Relaxed structures: Pmmn Cu3Sn(001) on Fm-3m Al(100)

2 cells of Cu3Sn(001) on 6 of Al(100), with [010] along [011]; the film is strained by +3.0% and −1.5% in the plane and −0.8% along its normal. The learned potential PET-MAD placed the film on the substrate, for up to three pairs of terminations. DFT then relaxed up to 6 Å on each side of the interface, with the rest of the substrate held and the rest of the film rigid, and the same atoms of each slab alone.

The interface (36 Al, 36 Cu and 12 Sn atoms), relaxed in r2SCAN+rVV10:
84
Lattice="5.6254 0 0 0 8.4381 0 0 0 38.4" pbc="T T F"
Al 1.404 1.403 6.977
Al 4.217 1.403 6.977
Al 1.404 4.216 6.977
Al 4.217 4.216 6.977
Al 1.404 7.028 6.977
Al 4.217 7.028 6.977
Al 2.81 2.811 9.007
Al 5.623 2.811 9.007
Al 2.81 5.624 9.007
Al 5.623 5.624 9.007
Al 2.81 8.436 9.007
Al 5.623 8.436 9.007
Al 1.406 1.406 11.021
Al 4.219 1.406 11.021
Al 1.406 4.219 11.021
Al 4.219 4.219 11.021
Al 1.406 7.032 11.021
Al 4.219 7.032 11.021
Al 2.818 0.019 13.019
Al 5.619 0.018 13.019
Al 2.818 2.814 13.05
Al 5.619 2.814 13.049
Al 2.818 5.61 13.019
Al 5.619 5.61 13.019
Al 1.405 7.036 14.927
Al 4.218 7.036 14.967
Al 1.406 1.441 15.06
Al 4.218 1.429 15.112
Al 1.406 4.191 15.06
Al 4.218 4.204 15.111
Al 0.045 5.694 16.901
Al 2.765 5.694 16.901
Al 0.044 8.381 16.904
Al 2.765 8.381 16.904
Al 0.046 2.819 17.182
Al 2.766 2.819 17.181
Cu 1.404 0.884 18.818
Cu 1.404 4.769 18.821
Sn 4.217 0.791 19.113
Sn 4.217 4.86 19.112
Cu 0.165 7.045 19.325
Cu 2.643 7.045 19.323
Cu 0.125 2.827 19.791
Cu 2.683 2.827 19.791
Cu 0.091 0.707 21.223
Cu 2.715 0.707 21.222
Cu 0.091 4.953 21.221
Cu 2.716 4.953 21.22
Cu 4.216 7.049 21.417
Cu 4.216 2.83 21.899
Sn 1.403 7.049 22.017
Sn 1.403 2.83 22.151
Sn 4.216 0.671 23.542
Sn 4.216 4.99 23.541
Cu 1.403 0.687 23.788
Cu 1.403 4.974 23.788
Cu 0.015 2.83 24.455
Cu 2.791 2.831 24.455
Cu 0.015 7.049 24.455
Cu 2.791 7.05 24.455
Cu 2.829 0.72 25.938
Cu 5.604 0.721 25.938
Cu 2.829 4.939 25.938
Cu 5.604 4.94 25.938
Cu 4.216 2.83 26.619
Cu 4.216 7.049 26.619
Sn 1.403 2.831 26.79
Sn 1.403 7.05 26.79
Sn 4.214 0.72 28.316
Sn 4.214 4.939 28.316
Cu 1.4 0.72 28.527
Cu 1.4 4.939 28.527
Cu 0.066 2.829 29.128
Cu 2.736 2.83 29.13
Cu 0.066 7.048 29.128
Cu 2.736 7.049 29.13
Cu 2.831 0.72 30.659
Cu 5.594 0.719 30.657
Cu 2.831 4.939 30.659
Cu 5.594 4.938 30.657
Cu 4.214 2.828 31.124
Cu 4.214 7.047 31.124
Sn 1.398 2.831 31.554
Sn 1.398 7.05 31.554

The strained slab of Pmmn Cu3Sn(001) alone (36 Cu and 12 Sn atoms), relaxed in r2SCAN+rVV10:
48
Lattice="5.6254 0 0 0 8.4381 0 0 0 25.92" pbc="T T F"
Sn 4.206 0.724 6.519
Sn 4.206 4.946 6.521
Cu 1.394 0.726 7.07
Cu 1.394 4.944 7.07
Cu 2.829 2.835 7.516
Cu 5.584 2.835 7.517
Cu 2.826 7.054 7.519
Cu 5.588 7.054 7.518
Cu 2.909 0.726 9.002
Cu 5.503 0.726 9
Cu 2.909 4.945 9.004
Cu 5.503 4.945 9.001
Cu 4.207 2.836 9.694
Cu 4.207 7.055 9.695
Sn 1.395 2.835 9.773
Sn 1.394 7.055 9.776
Sn 4.21 0.727 11.394
Sn 4.21 4.946 11.395
Cu 1.397 0.728 11.514
Cu 1.398 4.945 11.513
Cu 0.01 2.836 12.199
Cu 2.785 2.837 12.199
Cu 0.01 7.055 12.199
Cu 2.785 7.056 12.199
Cu 2.824 0.726 13.682
Cu 5.599 0.728 13.682
Cu 2.824 4.945 13.682
Cu 5.599 4.947 13.682
Cu 4.21 2.836 14.363
Cu 4.21 7.055 14.363
Sn 1.397 2.837 14.534
Sn 1.397 7.056 14.534
Sn 4.209 0.726 16.061
Sn 4.209 4.946 16.061
Cu 1.395 0.726 16.271
Cu 1.395 4.945 16.271
Cu 0.061 2.835 16.872
Cu 2.73 2.836 16.874
Cu 0.061 7.054 16.872
Cu 2.73 7.055 16.874
Cu 2.826 0.726 18.403
Cu 5.589 0.725 18.401
Cu 2.826 4.945 18.403
Cu 5.589 4.944 18.401
Cu 4.209 2.834 18.868
Cu 4.209 7.053 18.868
Sn 1.393 2.838 19.298
Sn 1.393 7.057 19.298
